Relaxed surfaces of CsGa3Te4 (P2/m)

Miller indices refer to the conventional cell with roughly a = 12.9 Å, b = 4.2 Å, c = 10.4 Å, beta = 95.2°. A slab's termination, or an adsorbate's site, needn't be the most stable one. Unless it was free, the lattice is the bulk crystal's, which may come from another functional.

A (100) slab (2 Cs, 6 Ga and 8 Te atoms), relaxed in r2SCAN+rVV10:
16
Lattice="4.1518 0 0 0 10.5436 0 0 0 27.5341" pbc="T T F"
Te 0 2.667 8.18
Ga 2.076 1.784 9.516
Cs 2.076 5.726 9.472
Te 2.076 9.691 9.654
Ga 0 9.565 11.412
Te 2.076 2.668 12.016
Te 0 7.106 12.219
Ga 0 1.083 12.734
Ga 0 7.222 14.8
Te 0 1.199 15.315
Te 2.076 5.637 15.518
Ga 0 9.284 16.122
Te 2.076 9.158 17.88
Ga 2.076 6.521 18.018
Cs 2.076 2.58 18.062
Te 0 5.639 19.354

A (001) slab (2 Cs, 6 Ga and 8 Te atoms), relaxed in r2SCAN+rVV10 with the first 4 atoms held:
16
Lattice="4.1518 0 0 0 12.9452 0 0 0 24.5422" pbc="T T F"
Te 2.076 5.072 12.088
Ga 0 3.305 12.154
Ga 0 11.464 12.388
Te 2.076 9.696 12.455
Cs 2.076 4.927 8.385
Te 2.076 11.729 8.731
Te 0 7.987 9.008
Te 0 2.218 9.798
Ga 2.076 9.34 9.831
Ga 0 12.601 10.221
Ga 0 2.167 14.322
Ga 2.076 5.429 14.711
Te 0 12.551 14.745
Te 0 6.781 15.534
Te 2.076 3.039 15.812
Cs 2.076 9.842 16.157

A (112) slab (8 Cs, 24 Ga and 32 Te atoms), relaxed in r2SCAN+rVV10 with the first 28 atoms held:
64
Lattice="13.5947 0 0 -1.668 13.3168 0 0 0 31.084" pbc="T T F"
Ga 3.623 8.193 12.826
Ga 10.109 0.681 13.026
Ga 4.976 11.793 13.335
Te 0.924 2.472 13.423
Te 11.851 11.572 13.539
Te 10.298 3.258 13.858
Te 5.88 7.726 14.108
Te 2.659 12.729 14.427
Te 1.659 8.512 14.543
Ga 9.534 12.508 14.631
Ga 6.069 10.303 14.94
Ga 12.555 2.791 15.14
Cs 3.298 4.964 15.21
Te 6.418 2.959 15.278
Te 8.491 10.455 15.807
Cs 11.612 8.45 15.874
Ga 2.355 10.623 15.944
Ga 8.841 3.111 16.144
Ga 5.376 0.906 16.453
Te -0.344 4.902 16.541
Te 12.251 0.685 16.657
Te 9.03 5.688 16.976
Te 4.612 10.156 17.226
Te 3.059 1.842 17.545
Ga 9.934 1.621 17.749
Te 0.391 10.942 17.661
Ga 4.801 12.733 18.058
Ga 11.287 5.221 18.258
Te 5.011 7.727 8.171
Te 7.723 10.733 8.752
Ga 4.976 6.144 10.104
Ga 6.261 9.067 10.078
Te 0.413 13.283 10.111
Te 11.524 0.74 10.771
Cs 0.284 9.655 10.832
Ga 8.33 11.819 10.948
Cs 12.436 4.633 11.006
Te 7.017 5.038 11.17
Te 4.07 10.283 11.289
Te 2.766 6.068 11.497
Te 7.889 0.17 11.787
Cs 4.469 2.252 11.765
Ga 7.308 7.614 11.789
Ga 0.367 0.359 11.87
Te 9.886 7.862 12.355
Ga 9.587 10.401 12.593
Ga 5.323 3.013 18.491
Te 5.024 5.552 18.729
Ga 0.947 13.055 19.214
Ga 7.602 5.8 19.295
Cs 10.44 11.162 19.32
Te 7.021 13.244 19.297
Te 12.144 7.346 19.587
Te 10.84 3.131 19.795
Te 7.893 8.376 19.914
Ga 6.58 1.595 20.136
Cs 2.473 8.781 20.078
Cs 1.031 3.759 20.252
Te 3.386 12.674 20.313
Te 0.902 0.131 20.973
Ga 8.649 4.347 21.006
Ga 9.933 7.271 20.98
Te 7.187 2.681 22.332
Te 9.899 5.687 22.913

A (112) slab (12 Cs, 36 Ga and 48 Te atoms), relaxed in r2SCAN+rVV10 with the first 28 atoms held:
96
Lattice="13.5947 0 0 -1.668 13.3168 0 0 0 37.321" pbc="T T F"
Ga 2.355 10.623 15.944
Ga 8.841 3.111 16.144
Ga 5.376 0.906 16.453
Te -0.344 4.902 16.541
Te 12.251 0.685 16.657
Te 9.03 5.688 16.976
Te 4.612 10.156 17.226
Te 3.059 1.842 17.545
Ga 9.934 1.621 17.749
Te 0.391 10.942 17.661
Ga 4.801 12.733 18.058
Ga 11.287 5.221 18.258
Cs 2.03 7.394 18.329
Te 5.15 5.389 18.396
Te 7.223 12.885 18.925
Cs 10.344 10.88 18.992
Ga 1.087 13.054 19.063
Ga 7.573 5.541 19.263
Ga 4.108 3.336 19.572
Te 11.983 7.332 19.66
Te 10.983 3.115 19.776
Te 7.762 8.118 20.095
Te 3.344 12.586 20.344
Te 1.791 4.273 20.664
Te 0.791 0.055 20.78
Ga 8.666 4.051 20.868
Ga 5.201 1.847 21.177
Ga 10.019 7.651 21.377
Te 4.942 7.73 8.128
Te 7.588 10.836 8.757
Ga 6.208 9.077 10.019
Te 0.271 13.259 10.006
Ga 4.912 6.147 10.06
Te 11.386 0.779 10.74
Cs 0.158 9.667 10.847
Cs 12.359 4.586 10.874
Ga 8.214 11.827 11.012
Te 6.94 5.017 11.12
Te 3.996 10.25 11.267
Te 2.716 6.077 11.487
Cs 4.446 2.152 11.609
Ga 7.289 7.594 11.693
Ga 0.22 0.287 11.766
Te 7.866 0.163 11.932
Te 9.881 7.874 12.091
Ga 9.4 10.377 12.657
Ga 3.656 8.162 12.822
Ga 10.11 0.957 13.059
Te 0.833 2.397 13.306
Ga 4.865 11.703 13.34
Te 11.679 11.604 13.524
Te 10.298 3.445 13.924
Te 5.922 7.652 14.103
Te 2.628 12.744 14.431
Te 1.691 8.51 14.535
Ga 9.513 12.767 14.629
Ga 5.952 10.203 14.902
Te 6.518 2.743 15.029
Ga 12.616 2.817 15.104
Cs 3.329 4.811 15.076
Te 8.536 10.415 15.346
Cs 11.621 8.213 15.531
Cs 0.753 10.061 21.79
Te 3.838 7.859 21.975
Cs 10.713 0.146 22.245
Ga 1.426 2.141 22.217
Te 7.523 2.214 22.292
Ga 6.421 8.071 22.418
Ga 2.86 5.507 22.692
Te 10.682 9.764 22.786
Te 9.745 5.53 22.89
Te 6.452 10.622 23.218
Te 3.744 1.513 23.397
Te 0.695 6.671 23.797
Te 13.209 2.56 24.015
Ga 7.509 6.572 23.981
Ga 3.931 4.001 24.262
Ga 8.718 10.112 24.499
Ga 2.973 7.898 24.664
Te 2.492 10.4 25.23
Te 6.175 4.795 25.389
Ga 0.227 4.671 25.555
Ga 5.085 10.68 25.628
Cs 9.595 2.806 25.712
Te 9.658 12.197 25.834
Te 8.378 8.024 26.054
Te 5.434 13.257 26.201
Ga 4.159 6.447 26.309
Cs 1.682 0.372 26.447
Cs 12.216 8.607 26.474
Te 2.655 4.178 26.581
Te 12.102 5.016 27.315
Ga 6.166 9.198 27.302
Ga 7.461 12.127 27.261
Te 4.786 7.438 28.564
Te 7.432 10.544 29.193

A (101) slab (4 Cs, 12 Ga and 16 Te atoms), relaxed in r2SCAN+rVV10:
32
Lattice="4.1518 0 0 0 17.3881 0 0 0 29.687" pbc="T T F"
Te 0 13.66 8.065
Te 2.076 17.273 8.215
Cs 2.076 6.423 8.89
Ga 0 15.893 9.325
Te 2.076 10.293 9.399
Te 0 3.363 9.881
Ga 0 11.995 9.993
Ga 2.076 1.715 10.055
Ga 2.076 9.122 11.748
Ga 0 16.341 11.735
Te 0 7.496 11.963
Te 2.076 0.575 12.431
Ga 0 12.317 12.426
Cs 2.076 4.395 13.156
Te 2.076 10.961 13.586
Te 0 14.599 13.645
Te 0 3.372 16.042
Te 2.076 7.011 16.101
Cs 2.076 13.576 16.531
Te 2.076 0.008 17.256
Ga 0 5.654 17.261
Te 0 10.475 17.724
Ga 2.076 8.85 17.939
Ga 0 1.63 17.952
Ga 2.076 16.257 19.632
Ga 0 5.976 19.694
Te 0 14.608 19.806
Te 2.076 7.678 20.288
Ga 0 2.079 20.362
Cs 2.076 11.549 20.797
Te 2.076 0.698 21.472
Te 0 4.312 21.622

A (211) slab (8 Cs, 24 Ga and 32 Te atoms), relaxed in r2SCAN+rVV10 with the first 22 atoms held:
64
Lattice="11.3316 0 0 2.0011 15.2488 0 0 0 29.8337" pbc="T T F"
Te 6.652 2.419 12.752
Ga 5.414 12.178 13.056
Ga 5.252 8.323 13.186
Ga 9.244 5.684 13.38
Ga 9.082 1.829 13.511
Te 7.844 11.588 13.815
Ga 7.163 9.046 14.533
Te 3.011 8.221 14.716
Te 11.18 14.749 14.725
Cs 1.497 1.048 14.762
Te 9.422 7.821 14.811
Te 3.552 4.125 15.023
Te 9.963 3.726 15.117
Cs 11.477 10.899 15.071
Te 3.795 12.446 15.109
Ga 5.811 2.9 15.301
Te 5.131 0.358 16.019
Ga 3.893 10.117 16.323
Ga 3.731 6.262 16.454
Ga 7.723 3.623 16.647
Ga 9.561 15.017 16.778
Te 6.323 9.527 17.082
Te 10.762 7 7.9
Te 6.775 8.749 8.071
Te 0.702 4.558 8.153
Cs 2.896 7.999 8.913
Te 8.004 4.501 9.487
Ga 7.709 7.194 9.948
Ga 6.773 10.562 9.922
Ga 6.77 13.061 9.907
Ga 10.498 4.027 10.214
Ga 10.077 7.665 10.462
Te 9.208 13.737 10.491
Cs 3.122 3.173 11.175
Te 11.061 9.943 11.205
Ga 8.785 11.243 11.25
Cs 12.898 13.16 11.255
Te 10.707 1.706 11.415
Te 5.397 6.392 11.439
Te 4.531 10.259 11.487
Te 5.184 14.382 11.666
Te 11.423 5.855 11.89
Ga 7.409 4.813 12.06
Ga 5.566 7.133 17.773
Te 1.551 6.091 17.944
Te 9.791 12.813 18.167
Te 8.443 1.688 18.347
Te 7.577 5.554 18.394
Te 2.267 10.24 18.419
Ga 4.19 0.704 18.583
Te 1.913 2.003 18.629
Cs 2.078 14.035 18.579
Cs 9.852 8.773 18.659
Te 5.768 13.458 19.343
Ga 2.898 4.281 19.371
Ga 2.477 7.919 19.62
Ga 6.201 1.384 19.912
Ga 5.266 4.752 19.886
Ga 8.205 14.134 19.927
Te 4.971 7.446 20.347
Cs 10.078 3.948 20.92
Te 12.272 7.389 21.681
Te 6.2 3.197 21.763
Te 2.212 4.946 21.933

A (211) slab (12 Cs, 36 Ga and 48 Te atoms), relaxed in r2SCAN+rVV10 with the first 22 atoms held:
96
Lattice="11.3316 0 0 2.0011 15.2488 0 0 0 36.3682" pbc="T T F"
Te 5.131 0.358 16.019
Ga 3.893 10.117 16.323
Ga 3.731 6.262 16.454
Ga 7.723 3.623 16.647
Ga 9.561 15.017 16.778
Te 6.323 9.527 17.082
Ga 5.642 6.985 17.8
Te 1.49 6.159 17.984
Te 9.659 12.688 17.992
Cs 1.977 14.235 18.029
Te 7.901 5.76 18.078
Te 2.031 2.064 18.29
Cs 9.956 8.837 18.339
Te 8.442 1.664 18.385
Te 2.274 10.385 18.376
Ga 4.29 0.839 18.568
Te 5.61 13.546 19.286
Ga 2.372 8.056 19.59
Ga 2.209 4.201 19.721
Ga 6.201 1.562 19.915
Ga 8.04 12.956 20.045
Te 4.801 7.465 20.349
Te 10.751 7.022 7.982
Te 0.661 4.56 8.202
Te 6.759 8.764 8.185
Cs 2.869 8 9.091
Te 7.962 4.505 9.607
Ga 6.81 13.103 9.929
Ga 6.77 10.6 10.003
Ga 7.672 7.202 10.081
Ga 10.472 4.049 10.271
Ga 10.045 7.658 10.545
Te 9.227 13.797 10.587
Cs 12.951 13.19 11.032
Cs 3.178 3.222 11.052
Te 11.044 9.99 11.11
Ga 8.781 11.3 11.327
Te 10.726 1.701 11.409
Te 5.435 6.441 11.575
Te 4.54 10.369 11.575
Te 5.212 14.474 11.676
Te 11.376 5.84 11.984
Ga 7.377 4.741 12.205
Te 6.624 2.286 12.838
Ga 5.418 12.334 13.137
Ga 5.265 8.433 13.28
Ga 9.139 1.824 13.508
Ga 9.213 5.644 13.546
Te 7.864 11.666 13.906
Ga 7.189 9.156 14.569
Cs 1.584 1.093 14.657
Te 9.45 7.925 14.723
Te 3.01 8.206 14.716
Te 11.23 14.759 14.731
Te 3.67 4.267 14.773
Cs 11.547 10.961 14.807
Te 9.983 3.683 15.206
Te 3.781 12.471 15.159
Ga 5.798 2.889 15.334
Ga 4.134 4.934 21.034
Te 11.28 4.141 21.162
Te 8.152 10.602 21.21
Te 6.262 3.557 21.595
Te 12.034 8.314 21.637
Cs 11.717 12.111 21.561
Te 2.483 15.148 21.646
Cs 8.348 6.731 21.711
Te 8.923 14.867 21.653
Ga 4.744 13.917 21.799
Te 4.069 11.406 22.462
Ga 0.719 2.179 22.823
Ga 0.793 6 22.86
Ga 6.668 14.639 23.088
Ga 6.515 10.738 23.231
Te 3.308 5.538 23.531
Ga 2.555 3.083 24.163
Te 9.887 1.983 24.384
Te 6.721 8.598 24.693
Te 4.497 1.383 24.793
Te 7.393 12.704 24.794
Te 10.538 6.123 24.959
Ga 3.152 11.772 25.041
Cs 6.754 4.601 25.316
Cs 10.314 9.883 25.336
Te 12.22 13.083 25.258
Ga 11.218 0.166 25.823
Te 2.706 9.276 25.781
Ga 10.791 3.775 26.098
Ga 2.26 0.622 26.288
Ga 5.123 9.969 26.439
Ga 5.163 12.472 26.366
Te 1.97 3.318 26.761
Cs 9.064 15.072 27.277
Te 9.271 3.264 28.167
Te 5.174 14.309 28.184
Te 10.512 0.802 28.386

A (110) slab (6 Cs, 18 Ga and 24 Te atoms), relaxed in r2SCAN+rVV10 with the first 16 atoms held:
48
Lattice="10.5436 0 0 -1.1192 13.5485 0 0 0 27.7023" pbc="T T F"
Te 2.591 5.695 12.142
Te 5.689 13.348 12.425
Ga 9.515 8.725 13.117
Cs 3.728 2.135 13.177
Ga 7.755 2.142 13.179
Te 10.367 2.052 13.15
Te 7.088 9.57 13.39
Ga 1.026 9.991 13.525
Ga 7.279 12.017 14.177
Te 1.217 12.438 14.313
Ga 1.669 6.318 14.523
Cs 5.697 6.324 14.525
Te 9.601 6.407 14.552
Ga 9.334 13.283 14.585
Te 2.617 8.66 15.278
Te 6.833 2.764 15.56
Te 2.691 7.224 8.152
Te 6.712 1.166 8.369
Cs 3.617 3.626 8.617
Te 7.422 11.134 9.14
Te -0.18 3.687 9.349
Ga 7.944 3.028 9.544
Te 2.238 0.409 9.985
Cs 5.804 7.762 10.107
Ga 7.184 13.528 10.155
Ga 10.371 1.306 10.547
Ga 1.846 7.621 10.451
Te 9.7 7.884 10.583
Ga 9.396 10.516 10.557
Ga 0.792 11.843 11.332
Te 2.735 10.032 11.482
Te 6.742 4.04 11.606
Te 2.682 4.419 16.097
Te 5.57 11.976 16.22
Ga 7.513 10.165 16.37
Te 10.268 0.576 17.12
Ga 9.453 11.492 17.146
Ga 9.597 7.154 17.155
Ga 7.578 0.838 17.251
Ga 1.121 8.48 17.547
Cs 3.62 0.697 17.595
Te 7.187 8.05 17.717
Ga 1.48 5.432 18.158
Te 9.605 4.772 18.353
Te 0.883 10.874 18.562
Cs 5.807 4.833 19.085
Te 2.712 7.294 19.333
Te 6.733 1.235 19.55

A (013) slab (8 Cs, 24 Ga and 32 Te atoms), relaxed in r2SCAN+rVV10 with the first 22 atoms held:
64
Lattice="12.9452 0 0 0.9116 16.2935 0 0 0 28.168" pbc="T T F"
Ga 4.48 15.836 12.242
Te 7.068 7.449 12.526
Ga 10.552 12.771 12.657
Ga 2.393 12.62 12.835
Te 4.965 1.648 12.965
Ga 8.465 9.555 13.25
Te 10.735 1.161 13.543
Cs 8.124 3.794 13.641
Ga 0.334 0.894 13.859
Te 8.785 14.401 13.944
Te 1.198 3.462 14.034
Te 10.835 8.809 14.134
Te 4.161 14.164 14.224
Ga 11.7 11.377 14.309
Cs 3.91 8.478 14.527
Te 1.299 11.111 14.625
Ga 3.569 2.717 14.918
Te 7.068 10.623 15.203
Ga 10.552 15.945 15.333
Ga 2.393 15.794 15.511
Te 4.965 4.822 15.642
Ga 8.465 12.729 15.926
Cs 7.847 11.368 7.722
Te 11.662 10.515 7.971
Te 8.63 7.903 8.609
Te 1.926 13.466 8.631
Ga 13.019 11.759 9.699
Ga 10.393 9.257 9.926
Te 7.073 4.079 9.961
Ga 3.986 12.954 10.028
Te 5.8 14.679 10.25
Ga 8.438 6.134 10.54
Cs 8.069 0.646 10.631
Te 11.738 13.989 10.669
Ga 1.377 10.248 11.189
Te 8.873 11.254 11.269
Ga 1.344 14.229 11.26
Te 1.225 0.414 11.368
Cs 3.928 5.111 11.535
Te 10.781 5.456 11.524
Te 4.032 10.851 11.462
Te 1.203 7.802 11.624
Ga 11.507 7.909 11.642
Ga 0.527 4.362 16.526
Te 10.831 4.469 16.544
Te 1.252 6.816 16.644
Cs 8.105 7.16 16.633
Te 8.002 1.421 16.706
Te 10.808 11.858 16.8
Te 3.16 1.017 16.899
Ga 11.602 14.336 16.908
Ga 10.656 2.023 16.979
Cs 3.964 11.626 17.537
Te 1.207 14.576 17.499
Ga 3.595 6.138 17.628
Te 7.145 13.886 17.918
Ga 8.959 15.611 18.14
Ga 1.641 3.014 18.242
Te 4.96 8.193 18.207
Ga 11.96 0.512 18.469
Te 11.019 15.099 19.537
Te 3.403 4.368 19.559
Te 0.372 1.757 20.197
Cs 4.187 0.903 20.446

A (11-2) slab (8 Cs, 24 Ga and 32 Te atoms), relaxed in r2SCAN+rVV10 with the first 24 atoms held:
64
Lattice="13.5947 0 0 3.404 12.982 0 0 0 28.9959" pbc="T T F"
Te 12.803 6.703 12.219
Ga 6.083 6.446 12.376
Cs 6.893 1.804 12.731
Te 10.668 10.839 12.756
Te 10.534 3.1 13.041
Cs 14.309 12.135 13.066
Ga 15.12 7.493 13.421
Te 8.4 7.236 13.578
Ga 12.499 4.662 13.822
Te 1.161 3.301 13.916
Te 5.041 4.748 14.022
Ga 2.618 5.538 14.408
Ga 6.258 10.724 14.588
Te 3.835 11.515 14.974
Te 7.715 12.962 15.08
Ga 9.972 11.6 15.174
Te 14.071 9.026 15.418
Ga 7.351 8.769 15.575
Cs 8.161 4.127 15.93
Te 8.532 0.18 15.955
Te 11.802 5.423 16.24
Cs 12.173 1.476 16.265
Ga 2.793 9.817 16.62
Te 9.668 9.559 16.777
Te 14.76 6.312 8.289
Te 5.037 8.344 8.701
Te 11.241 4.307 9.067
Cs 9.056 12.496 9.234
Ga 7.195 7.164 9.378
Cs 13.052 9.634 9.411
Te 9.321 8.508 9.589
Ga 3.093 6.766 9.857
Te 9.156 0.518 9.968
Ga 13.488 4.935 10.164
Te 7.042 4.817 10.363
Ga 11.088 2.147 10.502
Te 3.54 2.388 10.536
Ga 4.318 4.772 10.727
Te 13.356 0.797 10.755
Ga 1.027 3.005 11.185
Ga 5.193 8.562 11.45
Te 2.593 8.94 11.527
Te 6.497 10.777 11.911
Ga 8.737 9.331 12.04
Ga 13.733 6.931 16.956
Te 2.379 5.486 17.085
Te 6.282 7.323 17.469
Ga 3.683 7.7 17.546
Ga 4.444 0.275 17.811
Te 5.711 2.483 18.241
Ga 4.558 11.49 18.269
Te 1.932 0.893 18.46
Ga 7.979 1.134 18.494
Te 15.429 11.445 18.633
Ga 8.983 11.327 18.832
Te 9.911 2.762 19.028
Ga 5.783 9.496 19.139
Te 13.15 7.755 19.407
Cs 9.419 6.629 19.585
Ga 15.276 9.098 19.618
Cs 13.415 3.766 19.762
Te 11.229 11.956 19.929
Te 3.839 7.918 20.295
Te 7.711 9.951 20.707
